Relaxed structures from a DFT study of interstitial H in amorphous InGaZnO4 of low density (5.24 g/cm³)

They can include metastable forms and reference structures, such as a clean host or a free molecule. Learned potentials proposed many of the starting structures, and made any amorphous part.

A periodic cell (Ga24HIn24O96Zn24, charge -1), relaxed in r2SCAN:
169
Lattice="13.4899 0 0 0 13.4899 0 0 0 13.4899" pbc="T T T"
O 11.641 8.289 0.044
In 4.926 2.811 0.098
Ga 0.11 4.159 0.077
O 10.103 11.22 0.288
O 5.623 0.738 0.473
Zn 8.237 12.153 0.515
O 9.417 2.683 0.573
O 7.168 10.537 0.579
In 7.595 1.702 0.844
O 3.008 2.159 0.82
O 7.889 5.551 0.935
Ga 7.617 7.365 0.857
O 0.554 9.131 1.356
In 3.823 0.182 1.506
O 8.809 0.157 1.528
O 2.555 6.573 1.543
O 10.804 4.837 1.589
Zn 0.701 6.115 1.708
Ga 12.391 8.441 1.737
O 3.266 10.467 1.743
Zn 10.764 0.436 1.801
O 6.231 3.05 1.759
O 0.634 4.077 1.824
Zn 2.405 8.668 1.853
Ga 10.069 3.256 2.207
Ga 10.402 10.981 2.152
Ga 7.305 10.068 2.308
O 7.573 8.178 2.499
O 11.355 2.074 2.699
In 1.866 2.701 2.724
In 7.013 4.697 2.744
O 5.549 6.264 2.69
O 12.743 6.898 2.692
O 11.148 9.384 2.684
O 11.355 12.354 2.849
O 2.467 0.715 2.998
Ga 11.327 5.784 3.081
O 8.845 10.607 3.057
O 5.738 9.892 3.217
O 8.638 3.376 3.28
In 3.572 5.846 3.27
Ga 4.163 10.887 3.284
O 4.591 12.707 3.279
O 3.641 8.03 3.445
Ga 5.61 7.995 3.412
O 3.381 3.797 3.597
Zn 9.503 8.645 3.606
O 10.095 6.816 4.002
Ga 12.225 2.715 4.217
O 0.515 2.246 4.262
Ga 3.604 0.383 4.406
O 11.905 4.551 4.364
Zn 11.961 11.82 4.541
O 7.31 5.208 4.771
O 3.299 10.502 4.826
Zn 8.651 3.665 5.127
O 4.435 1.763 5.277
O 5.761 7.948 5.267
Zn 3.319 8.636 5.274
O 3.817 5.606 5.386
Zn 8.805 6.419 5.433
O 11.78 1.476 5.522
Ga 3.896 3.578 5.484
O 8.741 8.897 5.478
O 0.098 12.248 5.491
In 0.378 0.783 5.76
O 11.429 10.614 5.943
Zn 2.068 11.546 5.853
O 2.708 13.378 5.951
O 9.861 4.884 6.178
In 11.717 5.834 6.237
In 5.747 5.929 6.179
Ga 7.12 8.608 6.351
Ga 10.246 9.345 6.535
O 2.445 3.686 6.645
O 5.474 3.886 6.598
O 8.757 2.53 6.668
Zn 2.144 5.742 6.747
O 2.499 7.746 6.662
Zn 10.438 1.379 6.838
O 0.109 5.724 6.896
Zn 4.213 0.814 7.023
O 7.576 6.847 6.966
O 10.986 7.717 6.981
Zn 13.077 10.915 7.072
O 1.439 10.48 7.269
In 6.846 2.685 7.544
O 6.09 0.727 7.616
O 0.534 1.522 7.63
O 6.43 9.499 7.753
Ga 9.725 4.068 7.856
Ga 1.895 8.864 7.992
O 10.18 0.023 8.138
Ga 1.933 2.661 8.053
O 9.601 10.065 8.123
O 10.955 2.724 8.407
O 5.225 6.669 8.396
Zn 10.563 11.727 8.359
O 3.376 1.602 8.585
O 7.992 4.268 8.629
O 10.772 5.479 8.604
Zn 0.115 6.48 8.641
O 0.256 8.377 8.713
O 2.225 5.798 8.789
O 12.331 11.177 8.828
Zn 10.526 7.447 8.868
Zn 12.868 2.255 9.013
In 7.213 6.307 9.048
Zn 4.984 8.699 8.957
Ga 6.84 0.058 9.142
In 7.904 9.673 9.285
O 3.134 8.905 9.388
Ga 3.957 5.74 9.533
O 7.62 11.94 9.467
O 5.756 3.031 9.612
O 1.051 3.174 9.581
H 5.251 3.903 9.609
O 8.731 7.608 9.605
O 8.048 1.408 9.668
In 10.188 1.204 9.883
Ga 4.428 1.74 10.045
In 12.772 9.664 10.093
O 5.375 0.189 10.323
Zn 11.234 4.645 10.251
O 13.024 5.643 10.376
O 6.343 8.676 10.368
O 12.171 1.286 10.558
In 7.799 3.286 10.639
In 1.487 4.899 10.631
O 11.173 8.322 10.632
O 9.906 3.234 11.016
Zn 2.321 8.287 11.047
O 7.566 5.472 11.053
Ga 8.475 12.099 11.082
O 10.148 12.825 11.109
O 3.011 6.368 11.242
O 8.608 10.261 11.338
Zn 9.018 6.856 11.398
O 0.424 8.523 11.502
O 3.847 2.116 11.727
O 10.599 5.812 11.856
In 12.424 7.027 11.954
O 12.091 10.712 12.012
O 5.191 10.863 12.113
Ga 12.544 1.443 12.314
In 6.663 9.352 12.298
O 1.544 10.989 12.296
In 5.453 12.922 12.261
O 1.535 3.844 12.436
In 10.275 9.401 12.412
O 7.549 12.99 12.366
O 0.882 1.001 12.483
O 6.874 3.05 12.537
Ga 11.196 12.231 12.524
Zn 1.49 12.769 12.47
Ga 2.251 2.202 12.594
In 6.568 5.223 12.823
O 12.229 3.142 12.936
O 8.596 8.079 12.923
O 3.045 8.581 12.949
In 10.327 4.136 12.988
Zn 0.25 9.759 13.035
In 3.765 6.693 13.239
In 3.431 10.595 13.154
O 3.413 12.809 13.162
O 4.636 4.848 13.334
O 5.989 7.459 13.32
O 11.776 0.193 13.448
O 13.45 5.95 13.378

A periodic cell (Ga24HIn24O96Zn24, charge -1), relaxed in HSE06:
169
Lattice="13.4899 0 0 0 13.4899 0 0 0 13.4899" pbc="T T T"
O 11.646 8.293 0.034
In 4.935 2.832 0.074
Ga 0.114 4.151 0.059
O 10.103 11.223 0.296
O 5.633 0.76 0.454
Zn 8.236 12.161 0.516
O 9.391 2.708 0.563
O 7.182 10.527 0.584
O 3.026 2.18 0.809
Ga 7.612 7.377 0.847
In 7.584 1.725 0.87
O 7.854 5.564 0.931
O 0.539 9.133 1.364
In 3.852 0.222 1.503
O 8.795 0.179 1.523
O 10.788 4.835 1.594
O 2.55 6.567 1.556
Zn 0.692 6.096 1.702
Ga 12.381 8.436 1.734
O 3.267 10.45 1.745
Zn 10.762 0.425 1.817
O 6.214 3.058 1.756
O 0.649 4.059 1.798
Zn 2.393 8.665 1.856
Ga 10.047 3.261 2.197
Ga 10.393 10.973 2.156
Ga 7.301 10.063 2.311
O 7.58 8.184 2.489
O 11.32 2.079 2.709
In 1.869 2.712 2.733
In 7.003 4.704 2.73
O 5.547 6.271 2.703
O 12.732 6.892 2.679
O 11.129 9.373 2.671
O 11.352 12.336 2.857
O 2.515 0.755 2.996
Ga 11.321 5.781 3.081
O 8.833 10.623 3.052
O 5.73 9.887 3.206
O 8.614 3.372 3.264
In 3.581 5.851 3.277
Ga 4.163 10.895 3.275
O 4.597 12.713 3.257
Ga 5.6 7.999 3.424
O 3.636 8.018 3.456
O 3.354 3.819 3.613
Zn 9.489 8.636 3.608
O 10.088 6.805 4
O 0.491 2.223 4.234
Ga 12.21 2.724 4.209
Ga 3.641 0.398 4.404
O 11.91 4.557 4.363
Zn 11.978 11.797 4.544
O 7.299 5.19 4.756
O 3.279 10.51 4.799
Zn 8.622 3.644 5.117
O 4.456 1.78 5.282
O 5.801 7.938 5.261
Zn 3.255 8.653 5.255
O 3.832 5.611 5.388
Zn 8.804 6.378 5.42
O 11.764 1.503 5.528
Ga 3.904 3.588 5.492
O 8.756 8.918 5.482
O 0.104 12.274 5.493
In 0.331 0.8 5.752
Zn 2.084 11.568 5.862
O 2.774 13.367 5.943
O 11.453 10.595 5.951
O 9.871 4.852 6.172
In 11.707 5.825 6.249
In 5.755 5.937 6.173
Ga 7.145 8.599 6.352
Ga 10.256 9.341 6.54
O 2.452 3.686 6.645
O 5.485 3.902 6.601
O 8.726 2.52 6.664
O 2.469 7.762 6.655
Zn 10.409 1.374 6.84
Zn 2.139 5.748 6.754
O 0.091 5.732 6.893
Zn 4.232 0.794 7.026
O 7.592 6.831 6.951
O 10.983 7.706 6.979
Zn 13.093 10.911 7.087
O 1.456 10.49 7.267
In 6.83 2.692 7.546
O 6.108 0.734 7.637
O 0.553 1.508 7.614
O 6.457 9.489 7.748
Ga 9.719 4.05 7.852
Ga 1.945 2.652 8.045
Ga 1.903 8.878 8
O 9.605 10.057 8.127
O 10.194 0.02 8.151
O 10.945 2.714 8.407
O 5.254 6.673 8.399
Zn 10.57 11.72 8.368
O 3.386 1.6 8.584
O 7.993 4.249 8.632
O 10.749 5.469 8.598
Zn 0.141 6.499 8.635
O 0.263 8.399 8.717
O 2.231 5.814 8.792
O 12.336 11.164 8.841
Zn 10.5 7.438 8.862
Zn 12.88 2.222 9.005
In 7.223 6.278 9.026
Zn 4.998 8.692 8.965
Ga 6.851 0.063 9.162
In 7.906 9.678 9.285
O 3.14 8.919 9.388
O 1.046 3.183 9.55
Ga 3.981 5.685 9.531
O 7.633 11.946 9.469
O 5.77 3.009 9.615
H 5.266 3.875 9.618
O 8.706 7.598 9.598
O 8.063 1.395 9.715
In 10.192 1.204 9.886
Ga 4.433 1.732 10.045
In 12.756 9.65 10.098
Zn 11.229 4.665 10.249
O 5.375 0.181 10.333
O 13.029 5.653 10.373
O 6.347 8.75 10.381
O 12.166 1.293 10.565
In 1.487 4.897 10.606
O 11.168 8.311 10.634
In 7.803 3.282 10.65
O 9.903 3.241 11.018
O 7.562 5.469 11.044
Zn 2.32 8.278 11.042
Ga 8.482 12.093 11.083
O 10.143 12.837 11.128
O 2.965 6.359 11.259
O 8.629 10.261 11.337
Zn 9.014 6.852 11.396
O 0.412 8.527 11.5
O 3.847 2.115 11.721
O 10.602 5.805 11.864
In 12.426 7.026 11.953
O 12.073 10.709 12.01
O 5.183 10.869 12.161
Ga 12.555 1.431 12.317
In 6.663 9.368 12.308
O 1.551 10.995 12.332
In 5.451 12.918 12.266
O 1.518 3.834 12.403
In 10.278 9.399 12.413
O 7.535 12.957 12.361
O 0.895 1.006 12.48
O 6.866 3.083 12.537
Ga 11.19 12.227 12.529
Zn 1.522 12.778 12.497
Ga 2.259 2.211 12.593
In 6.558 5.254 12.803
O 12.23 3.124 12.948
O 8.609 8.078 12.921
In 10.345 4.122 12.98
O 3.054 8.576 12.952
Zn 0.246 9.759 13.033
In 3.721 6.677 13.229
In 3.425 10.587 13.172
O 3.43 12.81 13.193
O 4.644 4.869 13.337
O 6 7.472 13.304
O 11.792 0.18 13.447
O 13.429 5.936 13.377

A periodic cell (Ga24HIn24O96Zn24, charge -1), relaxed in r2SCAN:
169
Lattice="13.4899 0 0 0 13.4899 0 0 0 13.4899" pbc="T T T"
Ga 0.05 4.164 0.034
O 11.582 8.316 0.084
In 4.911 2.904 0.17
O 4.654 4.959 0.286
O 10.095 11.256 0.34
O 5.59 0.777 0.475
O 9.386 2.662 0.575
O 7.173 10.559 0.622
Zn 8.206 12.178 0.563
O 7.78 5.527 0.747
O 2.98 2.174 0.808
Ga 7.623 7.344 0.821
In 7.56 1.701 0.855
O 0.519 9.189 1.384
In 3.833 0.211 1.525
O 2.551 6.658 1.494
O 8.803 0.178 1.559
O 10.725 4.849 1.583
Zn 0.73 6.106 1.656
Zn 10.763 0.423 1.806
O 0.626 4.074 1.774
Ga 12.375 8.451 1.756
O 3.272 10.386 1.762
O 6.214 2.984 1.853
Zn 2.335 8.661 1.942
Ga 10.061 3.229 2.203
Ga 10.381 10.998 2.208
Ga 7.363 10.001 2.32
O 7.82 8.156 2.462
In 7.028 4.721 2.622
O 11.356 2.064 2.697
In 1.833 2.678 2.694
O 5.592 6.337 2.703
O 12.785 6.898 2.676
O 11.134 9.387 2.722
O 11.387 12.354 2.873
O 2.47 0.701 3.006
Ga 11.401 5.738 3.019
O 8.827 10.676 3.112
In 3.603 5.794 3.161
O 5.754 9.82 3.185
O 8.637 3.41 3.263
Ga 4.166 10.836 3.305
O 4.559 12.655 3.298
O 3.352 3.776 3.541
O 3.568 7.98 3.5
Ga 5.502 7.997 3.48
Zn 9.537 8.585 3.601
O 0.516 2.177 4.249
Ga 12.232 2.664 4.223
O 10.35 6.802 4.166
O 11.995 4.514 4.296
Ga 3.582 0.343 4.433
Zn 12.009 11.81 4.552
O 7.349 5.256 4.675
O 3.322 10.411 4.864
Zn 8.581 3.649 5.12
O 4.35 1.76 5.289
O 3.867 5.585 5.294
O 5.727 7.966 5.321
Zn 3.288 8.543 5.337
Ga 3.887 3.597 5.439
Zn 8.823 6.379 5.387
O 11.79 1.437 5.538
O 8.781 8.862 5.469
O 0.159 12.181 5.538
In 0.395 0.737 5.775
In 11.712 5.96 5.978
O 11.472 10.607 5.95
Zn 2.142 11.465 5.955
O 2.744 13.299 5.999
O 9.922 4.871 6.138
In 5.777 5.895 6.103
Ga 7.154 8.587 6.343
O 5.524 3.863 6.478
Ga 10.269 9.358 6.531
O 8.72 2.52 6.641
O 2.406 3.699 6.597
O 2.483 7.585 6.704
Zn 10.385 1.401 6.816
Zn 2.071 5.643 6.864
O 0.021 5.768 6.917
O 7.607 6.823 6.913
O 11.062 7.763 7.02
Zn 4.216 0.851 7.062
Zn 13.137 10.874 7.074
O 1.499 10.311 7.343
O 6.096 0.719 7.594
O 0.583 1.473 7.635
In 6.815 2.72 7.609
O 6.478 9.54 7.713
Ga 9.801 4.112 7.819
Ga 1.945 2.677 8.046
Ga 1.827 8.641 8.031
O 10.248 0.047 8.141
O 9.619 10.1 8.11
Zn 10.604 11.752 8.324
O 10.96 2.748 8.396
O 5.343 6.661 8.377
O 3.417 1.713 8.614
O 8.096 4.282 8.58
O 10.792 5.548 8.65
Zn 13.027 6.424 8.62
O 12.365 11.15 8.806
O 2.548 5.514 8.906
Zn 10.443 7.5 8.864
O 0.26 8.222 8.878
Zn 5.114 8.772 8.913
Zn 12.844 2.227 8.957
In 7.303 6.221 8.979
Ga 6.794 0.099 9.159
In 7.926 9.766 9.302
O 3.212 8.343 9.422
O 5.854 3.141 9.529
O 0.951 3.237 9.486
O 7.587 11.982 9.496
Ga 3.955 6.416 9.581
O 8.662 7.675 9.574
O 8.066 1.369 9.712
In 10.174 1.235 9.89
Ga 4.55 1.974 10.036
In 12.694 9.666 10.118
O 5.339 0.293 10.337
Zn 11.106 4.625 10.301
O 12.881 5.628 10.408
O 6.325 8.905 10.378
O 12.159 1.311 10.55
In 7.694 3.275 10.623
In 1.369 4.929 10.554
O 11.101 8.343 10.647
O 9.826 3.242 11.025
O 7.61 5.492 10.989
Zn 2.096 8.204 11.126
Ga 8.444 12.18 11.11
O 10.125 12.884 11.148
O 4.584 6.131 11.271
H 2.01 6.478 11.429
Zn 8.97 6.91 11.38
O 8.614 10.342 11.364
O 0.282 8.602 11.584
O 3.866 2.286 11.72
O 10.516 5.843 11.888
In 12.33 7.037 11.99
O 12.038 10.753 12.027
O 5.151 10.933 12.171
Ga 12.525 1.481 12.307
In 6.644 9.439 12.338
O 1.5 11.034 12.343
In 5.405 12.994 12.25
O 1.472 3.873 12.373
O 7.511 13.031 12.414
O 0.876 1.06 12.465
O 6.771 3.154 12.541
In 10.227 9.449 12.458
Zn 1.471 12.823 12.511
Ga 2.26 2.26 12.565
In 6.308 5.367 12.561
Ga 11.157 12.274 12.557
O 3.041 8.595 12.789
O 12.142 3.171 12.924
O 8.566 8.122 12.885
In 10.188 4.166 12.99
Zn 0.155 9.865 13.087
In 3.846 6.779 13.211
In 3.388 10.606 13.176
O 3.376 12.83 13.199
O 13.342 5.955 13.406
O 5.973 7.622 13.401
O 11.794 0.22 13.465

A periodic cell (Ga24HIn24O96Zn24, charge -1), relaxed in HSE06:
169
Lattice="13.4899 0 0 0 13.4899 0 0 0 13.4899" pbc="T T T"
Ga 0.058 4.15 0.015
In 4.918 2.917 0.148
O 11.581 8.312 0.074
O 4.655 4.967 0.268
O 10.098 11.254 0.349
O 5.605 0.793 0.47
O 9.348 2.684 0.573
O 7.19 10.545 0.631
Zn 8.207 12.18 0.566
O 2.995 2.187 0.797
O 7.749 5.547 0.754
Ga 7.626 7.36 0.81
In 7.548 1.713 0.931
O 0.503 9.198 1.386
In 3.857 0.239 1.524
O 2.556 6.655 1.501
O 8.795 0.187 1.571
O 10.71 4.845 1.589
Zn 0.733 6.09 1.63
O 0.643 4.055 1.746
Ga 12.367 8.447 1.746
Zn 10.767 0.41 1.823
O 3.272 10.376 1.766
O 6.192 3.006 1.851
Zn 2.318 8.661 1.94
Ga 10.034 3.235 2.196
Ga 10.371 10.991 2.214
Ga 7.365 9.991 2.329
O 7.856 8.163 2.444
In 7.016 4.74 2.61
O 12.784 6.89 2.646
O 11.318 2.069 2.703
In 1.835 2.68 2.698
O 5.579 6.353 2.713
O 11.124 9.377 2.711
O 11.389 12.334 2.881
O 2.516 0.733 3.009
Ga 11.411 5.731 3.012
O 8.816 10.694 3.114
O 8.601 3.392 3.246
In 3.602 5.796 3.163
O 5.746 9.81 3.173
Ga 4.167 10.844 3.3
O 4.568 12.66 3.281
O 3.542 7.97 3.513
Ga 5.462 8.004 3.501
O 3.314 3.798 3.557
Zn 9.542 8.566 3.597
O 0.489 2.145 4.217
Ga 12.217 2.667 4.209
O 10.373 6.787 4.175
O 12.001 4.513 4.29
Ga 3.619 0.357 4.434
Zn 12.031 11.779 4.553
O 7.357 5.261 4.651
O 3.305 10.413 4.842
Zn 8.56 3.639 5.106
O 4.368 1.779 5.294
O 3.898 5.586 5.282
O 5.76 7.959 5.317
Zn 3.204 8.555 5.323
Ga 3.892 3.609 5.446
Zn 8.831 6.367 5.389
O 11.767 1.464 5.54
O 8.8 8.844 5.474
O 0.168 12.205 5.547
In 0.33 0.752 5.768
In 11.699 5.951 5.97
O 11.501 10.579 5.953
Zn 2.174 11.481 5.975
O 2.831 13.276 6
O 9.923 4.853 6.135
In 5.797 5.896 6.073
Ga 7.172 8.579 6.346
O 5.539 3.883 6.48
Ga 10.284 9.347 6.535
O 8.689 2.514 6.631
O 2.415 3.706 6.602
O 2.441 7.589 6.703
Zn 10.35 1.4 6.819
Zn 2.043 5.642 6.885
O 13.481 5.766 6.913
O 7.601 6.808 6.912
O 11.061 7.748 7.024
Zn 4.236 0.824 7.067
Zn 13.159 10.874 7.088
O 1.522 10.317 7.348
O 6.114 0.724 7.613
O 0.595 1.464 7.616
In 6.801 2.725 7.607
O 6.503 9.536 7.709
Ga 9.791 4.108 7.82
Ga 1.953 2.668 8.036
Ga 1.83 8.649 8.044
O 9.62 10.095 8.102
O 10.259 0.046 8.15
Zn 10.612 11.747 8.326
O 10.945 2.744 8.394
O 5.353 6.682 8.414
O 3.422 1.71 8.611
O 8.087 4.272 8.58
Zn 13.017 6.455 8.609
O 10.759 5.545 8.653
O 12.37 11.139 8.817
Zn 12.847 2.211 8.946
O 2.554 5.523 8.919
Zn 10.41 7.493 8.862
O 0.251 8.247 8.871
Zn 5.134 8.776 8.922
In 7.302 6.206 8.973
Ga 6.807 0.104 9.177
In 7.932 9.778 9.3
O 0.941 3.255 9.446
O 3.209 8.351 9.423
O 5.866 3.107 9.529
O 7.609 11.99 9.494
Ga 3.951 6.431 9.597
O 8.634 7.674 9.574
O 8.079 1.357 9.758
In 10.178 1.235 9.89
Ga 4.552 1.955 10.034
In 12.677 9.657 10.124
O 5.342 0.279 10.349
Zn 11.096 4.64 10.3
O 12.88 5.643 10.395
O 6.326 8.987 10.388
In 1.354 4.928 10.535
O 12.154 1.322 10.551
In 7.692 3.27 10.631
O 11.097 8.334 10.649
O 9.821 3.246 11.025
O 7.599 5.489 10.981
Zn 2.095 8.21 11.141
Ga 8.457 12.176 11.108
O 10.127 12.896 11.166
O 4.584 6.157 11.283
H 2.015 6.461 11.42
Zn 8.967 6.897 11.381
O 8.641 10.343 11.358
O 0.272 8.6 11.579
O 3.866 2.28 11.712
O 10.52 5.829 11.901
In 12.328 7.034 11.988
O 12.027 10.748 12.028
O 5.148 10.938 12.218
Ga 12.537 1.462 12.305
O 1.457 3.855 12.337
In 6.649 9.457 12.347
In 5.411 12.989 12.26
O 1.518 11.034 12.359
O 7.502 12.989 12.411
O 0.889 1.057 12.454
O 6.751 3.19 12.528
In 10.229 9.445 12.458
Zn 1.51 12.827 12.519
Ga 2.267 2.262 12.562
In 6.308 5.374 12.555
Ga 11.153 12.267 12.564
O 3.04 8.591 12.805
O 12.148 3.145 12.936
O 8.573 8.122 12.874
In 10.214 4.136 12.979
Zn 0.158 9.868 13.079
In 3.863 6.791 13.219
In 3.389 10.6 13.194
O 3.396 12.832 13.225
O 13.336 5.935 13.386
O 5.981 7.642 13.395
O 11.809 0.205 13.463

A periodic cell (Ga24HIn24O96Zn24, charge -1), relaxed in r2SCAN:
169
Lattice="13.4899 0 0 0 13.4899 0 0 0 13.4899" pbc="T T T"
Ga 0.143 4.173 0.028
In 4.989 2.932 0.104
O 11.585 8.255 0.08
O 10.113 11.222 0.331
O 5.64 0.776 0.472
Zn 8.25 12.181 0.542
O 9.418 2.682 0.636
O 7.157 10.61 0.621
O 3.068 2.243 0.811
In 7.6 1.69 0.875
Ga 7.518 7.366 0.884
O 7.839 5.578 0.982
O 0.543 9.142 1.344
In 3.878 0.258 1.521
O 2.622 6.557 1.477
O 8.835 0.163 1.569
O 10.774 4.837 1.617
Zn 0.761 6.13 1.658
Ga 12.392 8.436 1.74
Zn 10.786 0.427 1.833
O 6.24 3.026 1.815
O 0.655 4.086 1.784
Zn 2.416 8.655 1.787
O 3.24 10.474 1.77
Ga 10.403 10.976 2.198
Ga 10.052 3.257 2.271
Ga 7.318 10.076 2.328
O 7.62 8.194 2.544
O 11.351 2.07 2.727
In 1.864 2.718 2.717
In 7.014 4.714 2.738
O 5.55 6.297 2.723
O 12.799 6.889 2.676
O 11.145 9.362 2.708
O 11.379 12.339 2.896
O 2.492 0.749 2.989
Ga 11.388 5.772 3.057
O 8.85 10.618 3.102
O 5.726 9.908 3.21
In 3.571 5.856 3.251
Ga 4.141 10.892 3.308
O 4.577 12.71 3.305
O 8.639 3.398 3.36
O 3.612 8.036 3.441
Ga 5.59 8.028 3.417
O 3.382 3.808 3.58
Zn 9.509 8.613 3.62
Ga 12.235 2.691 4.237
O 10.292 6.819 4.166
O 0.518 2.203 4.254
O 11.934 4.53 4.345
Ga 3.595 0.394 4.423
Zn 11.973 11.804 4.593
O 7.321 5.274 4.775
O 3.284 10.48 4.86
Zn 8.608 3.705 5.206
O 4.41 1.787 5.291
O 5.767 8 5.268
Zn 3.23 8.602 5.258
O 3.784 5.622 5.365
Ga 3.878 3.608 5.475
Zn 8.8 6.441 5.467
O 8.78 8.857 5.501
O 11.783 1.49 5.569
O 0.116 12.225 5.566
In 0.385 0.779 5.793
Zn 2.107 11.523 5.947
O 11.441 10.609 6.009
O 2.725 13.363 5.977
In 11.684 5.928 6.061
In 5.708 5.99 6.136
O 9.863 4.916 6.245
Ga 7.131 8.633 6.353
O 2.376 3.664 6.579
O 5.463 3.946 6.585
O 2.372 7.682 6.614
Ga 10.27 9.318 6.579
O 8.71 2.612 6.788
Zn 2.059 5.684 6.781
Zn 10.411 1.446 6.872
O 0.02 5.732 6.914
Zn 4.231 0.844 7.038
O 7.575 6.883 6.997
O 10.995 7.707 7.08
Zn 13.121 10.939 7.126
O 1.488 10.421 7.377
O 6.115 0.738 7.6
In 6.771 2.764 7.638
O 0.572 1.492 7.665
O 6.503 9.643 7.71
Ga 9.744 4.134 7.935
Ga 1.813 8.727 7.998
O 10.277 0.015 8.12
Ga 1.953 2.68 8.053
O 5.158 6.943 8.139
O 9.625 10.017 8.183
Zn 10.574 11.705 8.333
O 10.961 2.747 8.452
O 3.432 1.69 8.591
Zn 13.158 6.425 8.634
O 10.844 5.505 8.704
O 8.049 4.366 8.807
O 2.467 5.571 8.77
O 0.225 8.27 8.798
Zn 5.055 8.907 8.827
O 12.343 11.166 8.859
Zn 12.885 2.265 9.013
In 7.061 6.334 9.027
Zn 10.399 7.418 8.952
Ga 6.831 0.034 9.122
In 7.917 9.687 9.335
O 3.184 8.5 9.374
Ga 3.873 6.488 9.471
O 7.625 11.924 9.475
O 5.873 3.029 9.609
O 1.036 3.214 9.552
O 8.137 1.251 9.719
O 8.613 7.507 9.743
In 10.262 1.15 9.894
Ga 4.54 1.837 10.031
H 5.439 4.562 10.01
In 12.715 9.641 10.117
O 5.37 0.194 10.308
Zn 11.211 4.586 10.331
O 5.458 5.53 10.269
O 13.019 5.632 10.428
O 6.276 8.787 10.354
O 12.23 1.274 10.574
In 7.797 3.086 10.638
In 1.523 4.945 10.566
O 11.12 8.324 10.659
O 9.904 3.177 11.062
Ga 8.479 12.137 11.088
O 10.178 12.802 11.132
O 2.994 6.433 11.248
Zn 2.232 8.298 11.195
O 8.597 10.289 11.369
Zn 8.838 6.708 11.547
O 0.365 8.553 11.552
O 3.908 2.209 11.711
O 10.56 5.795 11.883
In 12.37 7.026 11.982
O 12.082 10.696 12.05
O 5.176 10.923 12.112
Ga 12.581 1.446 12.336
In 6.656 9.43 12.33
O 1.566 11.019 12.313
In 5.459 12.98 12.261
O 1.572 3.887 12.383
O 7.562 13.013 12.384
O 0.931 1.048 12.52
In 6.873 5.207 12.514
In 10.226 9.382 12.46
Zn 1.527 12.807 12.504
Ga 2.314 2.251 12.581
O 6.936 2.962 12.554
Ga 11.203 12.222 12.564
O 12.241 3.154 12.929
In 10.312 4.119 13.029
O 8.543 8.114 12.969
O 3.046 8.603 12.999
Zn 0.223 9.836 13.057
In 3.948 6.745 13.226
In 3.452 10.633 13.197
O 3.427 12.85 13.198
O 4.945 4.969 13.26
O 13.44 5.962 13.374
O 11.811 0.19 13.468
O 5.904 7.754 13.473
